Relaxed crystal structures

AlH3 (Fd-3m), relaxed in r2SCAN:
{"group": "Fd-3m", "origin": 2, "cell": {"a": 9.001}, "sites": [["Al", "16c", 0, 0, 0], ["H", "48f", 0.3192, 0.125, 0.125]]}

CsAlH4 (I41/amd), relaxed in r2SCAN:
{"group": "I4_1/amd", "origin": 2, "cell": {"a": 5.63, "c": 14.393}, "sites": [["Cs", "4a", 0, 0.75, 0.125], ["Al", "4b", 0, 0.25, 0.375], ["H", "16h", 0, 0.0109, 0.3116]]}

Al2H3F3 (R-3), relaxed in r2SCAN:
{"group": "R-3", "cell": {"a": 4.701, "c": 24.306}, "sites": [["Al", "3a", 0, 0, 0], ["Al", "3b", 0, 0, 0.5], ["Al", "6c", 0, 0, 0.2457], ["F", "18f", 0.9452, 0.668, 0.0437], ["H", "18f", 0.4114, 0.0041, 0.1278]]}

MgAlH5 (C2/c), relaxed in r2SCAN:
{"group": "C2/c", "cell": {"a": 7.726, "b": 5.667, "c": 6.655, "beta": 115.26}, "sites": [["Al", "4a", 0, 0, 0], ["Mg", "4e", 0, 0.535, 0.25], ["H", "4e", 0, 0.9139, 0.25], ["H", "8f", 1.0197, 0.7009, 0.9726], ["H", "8f", 0.7626, -0.0323, 0.8751]]}

AlHO (P213), relaxed in r2SCAN:
{"group": "P2_13", "cell": {"a": 4.954}, "sites": [["Al", "4a", 0.1731, 0.1731, 0.1731], ["O", "4a", 0.6359, 0.6359, 0.6359], ["H", "4a", 0.3557, 0.3557, 0.3557]]}
